Relaxed structures from a DFT study of interstitial Cl in amorphous InGaZnO4 of low density (5.24 g/cm³)

They can include metastable forms and reference structures, such as a clean host or a free molecule. Learned potentials proposed many of the starting structures, and made any amorphous part.

A periodic cell (ClGa24In24O96Zn24, charge -1), relaxed in r2SCAN:
169
Lattice="13.4954 0 0 0 13.4954 0 0 0 13.4954" pbc="T T T"
O 9.978 9.551 0.024
Zn 11.754 1.651 0.072
O 9.774 1.509 0.159
O 4.714 11.023 0.24
In 8.908 13.119 0.248
Ga 6.016 7.75 0.346
O 4.557 0.913 0.395
O 2.012 12.565 0.466
O 12.822 10.369 0.617
O 13.024 0.202 0.656
Ga 0.732 5.924 0.727
O 2.522 6.285 0.744
O 2.016 9.548 0.737
Zn 8.524 2.754 0.821
O 6.079 5.94 0.809
O 0.615 4.091 0.983
Ga 11.084 10.512 1.074
O 10.603 12.259 1.073
Zn 2.172 2.945 1.218
Zn 8.935 8.317 1.181
In 5.807 12.5 1.152
Zn 3.054 11.061 1.285
O 4.652 8.015 1.594
Zn 0.379 9.089 1.58
O 3.799 3.695 1.716
Zn 1.096 0.008 1.93
In 4.229 5.714 1.87
O 13.398 7.095 1.869
O 7.816 12.404 1.857
O 11.832 2.069 2.09
O 10.241 7.489 2.317
Zn 13.087 3.472 2.437
In 11.674 13.449 2.369
In 4.455 1.852 2.469
O 2.154 1.482 2.632
Zn 11.653 6.332 2.649
O 8.788 3.116 2.658
O 8.486 9.348 2.911
O 5.074 13.45 2.899
O 11.461 4.468 2.996
Zn 4.854 9.262 3.039
O 11.238 10.196 2.953
O 6.076 10.801 2.981
Ga 7.904 11.06 3.121
O 5.975 3.061 3.201
O 13.317 12.495 3.196
Ga 10.467 2.663 3.274
O 3.41 10.765 3.302
O 0.429 9.506 3.547
O 10.186 0.745 3.565
Ga 10.116 8.833 3.567
O 4.402 5.768 3.884
Zn 0.564 7.451 3.898
Ga 12.758 10.87 3.866
Ga 7.574 2.768 4.001
O 0.372 3.546 4.231
O 2.327 7.808 4.323
In 4.889 11.973 4.308
O 12.519 6.528 4.542
Zn 2.204 9.76 4.466
O 8.971 11.731 4.482
In 1.787 2.15 4.607
Ga 8.954 0.06 4.73
O 3.818 2.512 4.932
In 5.161 4.159 4.87
O 5.069 8.633 4.941
O 7.653 1.262 5.025
In 12.125 4.379 5.045
O 10.479 3.066 5.098
O 10.351 8.389 5.309
O 7.223 3.993 5.403
In 3.823 7.01 5.466
O 12.25 11.047 5.621
O 6.368 11.188 5.728
O 1.517 0.658 5.934
Zn 10.423 11.583 5.921
Ga 6.246 9.391 6.076
O 4.338 12.966 6.094
O 2.139 10.581 6.286
Zn 4.383 1.398 6.387
In 11.905 7.277 6.404
O 9.845 13.429 6.409
Zn 10.475 1.808 6.608
O 4.679 5.378 6.56
O 7.598 8.35 6.791
Ga 9.35 8.8 6.798
Zn 2.473 12.554 6.771
O 0.028 8.427 6.927
O 11.993 5.228 6.952
O 12.244 2.261 7.104
In 7.482 3.078 7.204
In 0.101 10.594 7.198
O 3.01 7.719 7.298
O 9.632 10.513 7.355
O 5.776 1.996 7.567
In 5.7 11.946 7.56
In 0.522 1.235 7.66
O 0.998 3.451 7.732
O 5.535 9.668 7.838
Ga 12.721 3.86 7.93
O 10.525 7.848 7.878
In 3.422 9.712 7.871
Ga 1.326 7.728 8.022
O 0.841 12.493 7.959
O 9.013 2.023 8.062
Zn 8.766 13.47 8.095
Ga 5.132 5.34 8.323
O 3.749 11.746 8.44
Cl 3.101 1.35 8.496
O 6.87 4.627 8.585
Zn 6.81 8.093 8.616
O 6.987 12.978 8.765
O 12.348 10.83 8.86
Zn 1.921 4.514 8.973
O 0.859 6.272 9.009
O 1.631 9.343 8.993
Ga 10.537 10.784 8.958
O 5.399 6.957 9.206
O 3.834 4.513 9.321
O 10.02 12.51 9.262
In 5.551 1.234 9.477
O 13.291 0.999 9.599
O 8.392 7.193 9.566
O 12.205 3.794 9.689
Ga 10.151 7.803 9.682
In 0.085 12.39 9.942
Ga 7.835 5.454 9.969
Zn 8.892 2.384 10.093
O 9.905 9.549 10.246
O 9.219 4.305 10.292
Zn 10.921 5.017 10.339
Ga 3.578 12.11 10.263
Ga 12.162 2.093 10.493
O 11.505 6.815 10.494
O 10.46 1.418 10.715
O 7.195 1.673 10.673
Ga 1.83 9.642 10.846
O 5.078 13.059 10.76
In 0.161 6.69 10.899
O 3.559 10.339 10.889
O 2.167 13.061 10.931
Ga 10.475 13.071 10.948
O 1.764 4.13 10.964
Zn 7.009 12.453 11.004
Ga 3.598 3.83 11.071
Zn 5.163 6.628 11.063
O 4.38 2.169 11.212
O 6.856 10.509 11.199
O 0.592 10.851 11.317
O 6.958 5.785 11.532
O 12.167 12.714 11.524
O 1.656 7.985 11.633
O 9.117 12.17 11.848
In 8.67 9.982 11.987
O 4.498 5.019 12.138
Zn 5.175 10.155 12.062
O 12.557 2.717 12.188
O 4.869 8.094 12.344
Ga 0.654 3.623 12.394
In 6.012 1.595 12.461
O 0.004 5.536 12.547
In 2.916 0.568 12.581
Ga 6.212 4.794 12.879
O 1.85 2.277 12.963
In 0.078 11.965 13.031
O 6.937 13.299 12.957
O 6.947 3.213 13.384
In 3.031 8.073 13.363
O 7.559 8.53 13.413

A periodic cell (ClGa24In24O96Zn24, charge -1), relaxed in HSE06:
169
Lattice="13.4954 0 0 0 13.4954 0 0 0 13.4954" pbc="T T T"
Zn 11.763 1.678 0.078
O 9.952 9.564 0.054
O 9.78 1.525 0.18
O 4.705 11.054 0.244
O 4.508 0.941 0.338
Ga 6.013 7.73 0.338
In 8.935 13.142 0.304
O 1.952 12.513 0.512
O 12.793 10.344 0.607
O 13.018 0.205 0.661
Ga 0.75 5.903 0.715
Zn 8.508 2.781 0.8
O 6.061 5.919 0.791
O 2.533 6.282 0.752
O 2.031 9.508 0.755
O 0.618 4.081 0.981
Ga 11.069 10.505 1.102
O 10.631 12.26 1.091
Zn 2.173 2.94 1.213
Zn 8.915 8.311 1.197
In 5.857 12.441 1.186
Zn 3.054 11.028 1.293
O 4.665 7.999 1.59
Zn 0.376 9.083 1.567
O 3.811 3.685 1.681
O 13.404 7.073 1.848
In 4.233 5.698 1.865
O 7.861 12.35 1.875
Zn 1.076 13.491 1.969
O 11.833 2.072 2.1
O 10.226 7.473 2.325
In 4.461 1.84 2.394
Zn 13.091 3.474 2.444
In 11.675 13.466 2.377
O 2.157 1.481 2.642
Zn 11.656 6.332 2.631
O 8.774 3.109 2.651
O 5.054 13.44 2.849
O 11.462 4.472 2.986
Zn 4.869 9.248 3.04
O 8.47 9.317 2.954
O 11.222 10.169 2.969
O 6.074 10.809 2.957
O 5.942 3.028 3.205
Ga 7.905 11.032 3.155
O 13.284 12.484 3.206
Ga 10.457 2.669 3.267
O 3.416 10.749 3.318
O 0.419 9.508 3.536
O 10.182 0.747 3.554
Ga 10.104 8.8 3.584
O 4.34 5.732 3.874
Zn 0.561 7.448 3.875
Ga 12.739 10.856 3.872
Ga 7.55 2.745 3.983
O 0.37 3.537 4.24
In 4.872 11.985 4.277
O 2.309 7.809 4.352
O 12.518 6.534 4.547
Zn 2.187 9.758 4.474
O 8.967 11.723 4.502
In 1.802 2.162 4.616
Ga 8.959 0.053 4.716
In 5.146 4.154 4.861
O 5.102 8.571 4.911
O 7.637 1.228 4.973
O 3.795 2.55 4.997
In 12.131 4.395 5.023
O 10.513 3.066 5.086
O 10.355 8.364 5.324
O 7.206 3.971 5.381
In 3.814 7.004 5.455
O 12.248 11.042 5.626
O 6.323 11.159 5.672
O 1.49 0.682 5.939
Zn 10.42 11.587 5.937
Ga 6.232 9.37 6.055
O 4.315 12.973 6.054
O 2.108 10.588 6.295
Zn 4.378 1.408 6.422
In 11.914 7.268 6.415
O 9.848 13.44 6.394
O 4.727 5.42 6.53
Zn 10.475 1.817 6.604
O 7.608 8.377 6.793
Ga 9.368 8.788 6.812
Zn 2.45 12.57 6.765
O 12.001 5.218 6.931
O 0.001 8.438 6.977
O 12.231 2.231 7.16
In 7.473 3.125 7.203
In 0.079 10.609 7.208
O 2.989 7.735 7.284
O 9.66 10.495 7.368
In 5.658 11.93 7.489
O 5.757 2.089 7.582
In 0.532 1.249 7.678
O 0.976 3.457 7.741
O 5.5 9.673 7.789
Ga 12.699 3.849 7.926
O 10.532 7.829 7.892
In 3.399 9.724 7.859
O 8.988 2.05 8.045
Ga 1.324 7.745 8.043
O 0.824 12.494 7.967
Zn 8.749 13.479 8.062
Ga 5.14 5.375 8.297
O 3.75 11.744 8.434
Cl 3.108 1.315 8.504
O 6.879 4.662 8.58
Zn 6.831 8.079 8.591
O 6.933 13.028 8.579
O 12.334 10.859 8.87
Zn 1.887 4.54 8.979
O 1.649 9.35 9.016
Ga 10.526 10.795 8.98
O 0.846 6.311 9.052
O 5.413 6.98 9.193
O 3.809 4.596 9.269
O 9.952 12.5 9.292
In 5.648 1.203 9.436
O 13.32 0.997 9.617
O 8.41 7.187 9.569
O 12.186 3.794 9.685
Ga 10.157 7.809 9.697
In 0.089 12.397 9.947
Ga 7.842 5.459 9.977
Zn 8.902 2.355 10.099
O 9.2 4.287 10.321
O 9.906 9.551 10.267
Ga 3.624 12.141 10.255
Zn 10.911 4.998 10.381
Ga 12.184 2.097 10.488
O 11.489 6.812 10.535
O 7.317 1.392 10.701
O 10.491 1.417 10.712
O 5.128 13.074 10.748
O 1.814 4.051 10.939
In 0.135 6.75 10.922
Ga 1.846 9.679 10.86
O 3.569 10.375 10.9
O 2.214 13.071 10.948
Ga 3.658 3.853 10.986
Zn 5.169 6.655 11.05
Ga 10.463 13.082 10.955
O 4.614 2.303 11.052
Zn 7.071 12.554 11.119
O 6.884 10.594 11.268
O 0.611 10.891 11.332
O 6.954 5.792 11.527
O 12.154 12.698 11.513
O 1.631 8.027 11.651
O 9.134 12.201 11.91
In 8.678 10.007 12.01
O 4.487 5.049 12.102
Zn 5.183 10.18 12.066
O 12.582 2.723 12.18
O 4.863 8.109 12.347
In 5.995 1.572 12.434
Ga 0.698 3.597 12.364
O 0.076 5.523 12.517
In 2.831 0.472 12.676
Ga 6.186 4.788 12.849
O 1.858 2.241 12.968
In 0.01 11.957 13.045
O 6.948 13.35 13.079
O 6.943 3.206 13.318
In 3.035 8.052 13.36
O 7.552 8.511 13.415
